Relaxed surfaces of Na2O2Lu (P-3m1)

Miller indices refer to the conventional cell with roughly a = 3.3 Å, c = 17.4 Å. A slab's termination, or an adsorbate's site, needn't be the most stable one. Unless it was free, the lattice is the bulk crystal's, which may come from another functional.

A (0001) slab (2 Lu, 4 Na and 4 O atoms), relaxed in r2SCAN+rVV10 with the first 4 atoms held:
10
Lattice="3.3261 0 0 -1.6631 2.8805 0 0 0 29.4155" pbc="T T F"
Na 0 0 13.094
O 0 1.92 14.658
Lu 1.663 0.96 15.809
O 0 0 16.96
Na 1.663 0.96 7.609
O 0 0 9.223
Lu 0 1.92 10.378
O 1.663 0.96 11.528
Na 0 1.92 18.568
Na 0 0 21.759
